Relaxed structures from a DFT study of CH3 adsorbed on W(110)

They can include metastable forms and reference structures, such as a clean host or a free molecule. Learned potentials proposed many of the starting structures, and made any amorphous part.

A slab (CH3W64), relaxed in rev-vdW-DF2 with the first 32 atoms held:
68
Lattice="10.9878 0 0 -3.6626 10.3594 0 0 0 22.5" pbc="T T F"
W 0 0 6
W 2.747 0 6
W 5.494 0 6
W 8.241 0 6
W -0.916 2.59 6
W 1.831 2.59 6
W 4.578 2.59 6
W 7.325 2.59 6
W -1.831 5.18 6
W 0.916 5.18 6
W 3.663 5.18 6
W 6.41 5.18 6
W -2.747 7.769 6
W 0 7.769 6
W 2.747 7.769 6
W 5.494 7.769 6
W 0.916 1.295 8.243
W 3.663 1.295 8.243
W 6.41 1.295 8.243
W 9.156 1.295 8.243
W 0 3.885 8.243
W 2.747 3.885 8.243
W 5.494 3.885 8.243
W 8.241 3.885 8.243
W -0.916 6.475 8.243
W 1.831 6.475 8.243
W 4.578 6.475 8.243
W 7.325 6.475 8.243
W -1.831 9.064 8.243
W 0.916 9.064 8.243
W 3.663 9.064 8.243
W 6.41 9.064 8.243
W 5.495 0.001 10.491
W -0.916 2.59 10.494
W 1.831 2.595 10.491
W 4.579 2.592 10.486
W 7.331 2.586 10.495
W -1.826 5.175 10.495
W 0.925 5.182 10.482
W 3.664 5.18 10.489
W 6.41 5.18 10.486
W 0 7.768 10.491
W 2.747 7.77 10.493
W 5.494 7.769 10.489
W 8.239 7.768 10.486
W 4.579 10.35 10.482
W -0.913 10.358 10.486
W 7.321 10.358 10.491
W 0.964 1.26 12.649
W 6.402 1.297 12.65
W -0.92 6.481 12.65
W 3.67 1.293 12.659
W 9.181 1.3 12.69
W 0.003 3.86 12.69
W 2.731 3.872 12.659
W 5.496 3.88 12.655
W 8.212 3.905 12.675
W 1.826 6.461 12.654
W 4.581 6.473 12.652
W 7.33 6.474 12.655
W -1.827 9.059 12.659
W 0.923 9.059 12.659
W 3.673 9.073 12.654
W 6.416 9.084 12.659
C 9.444 3.034 14.382
H 9.397 1.979 14.789
H -0.565 3.43 14.79
H 8.656 3.591 14.951

A slab (CH3W64), relaxed in rev-vdW-DF2 with the first 32 atoms held:
68
Lattice="10.9878 0 0 -3.6626 10.3594 0 0 0 22.5" pbc="T T F"
W 0 0 6
W 2.747 0 6
W 5.494 0 6
W 8.241 0 6
W -0.916 2.59 6
W 1.831 2.59 6
W 4.578 2.59 6
W 7.325 2.59 6
W -1.831 5.18 6
W 0.916 5.18 6
W 3.663 5.18 6
W 6.41 5.18 6
W -2.747 7.769 6
W 0 7.769 6
W 2.747 7.769 6
W 5.494 7.769 6
W 0.916 1.295 8.243
W 3.663 1.295 8.243
W 6.41 1.295 8.243
W 9.156 1.295 8.243
W 0 3.885 8.243
W 2.747 3.885 8.243
W 5.494 3.885 8.243
W 8.241 3.885 8.243
W -0.916 6.475 8.243
W 1.831 6.475 8.243
W 4.578 6.475 8.243
W 7.325 6.475 8.243
W -1.831 9.064 8.243
W 0.916 9.064 8.243
W 3.663 9.064 8.243
W 6.41 9.064 8.243
W 2.742 0.004 10.495
W 5.494 0 10.486
W 8.24 0 10.489
W 1.832 2.589 10.494
W 4.572 2.593 10.495
W 7.324 2.588 10.486
W 10.072 2.585 10.491
W 0.92 5.181 10.491
W 3.661 5.189 10.482
W 6.409 5.179 10.491
W 9.154 5.181 10.486
W -2.746 7.771 10.491
W 0.002 7.771 10.486
W 2.747 7.771 10.489
W 5.494 7.769 10.493
W 7.316 10.357 10.482
W -0.049 3.919 12.649
W -1.826 9.058 12.65
W 0.912 1.32 12.691
W 3.691 1.275 12.675
W 6.407 1.3 12.655
W 9.172 1.307 12.659
W 2.722 3.879 12.691
W 5.501 3.882 12.65
W 8.234 3.887 12.659
W -0.92 6.481 12.659
W 1.825 6.456 12.659
W 4.567 6.465 12.654
W 7.318 6.48 12.658
W 0.911 9.065 12.655
W 3.66 9.066 12.652
W 6.414 9.078 12.654
C 2.459 2.144 14.381
H 1.481 1.746 14.79
H 2.505 3.199 14.789
H 3.249 1.587 14.947
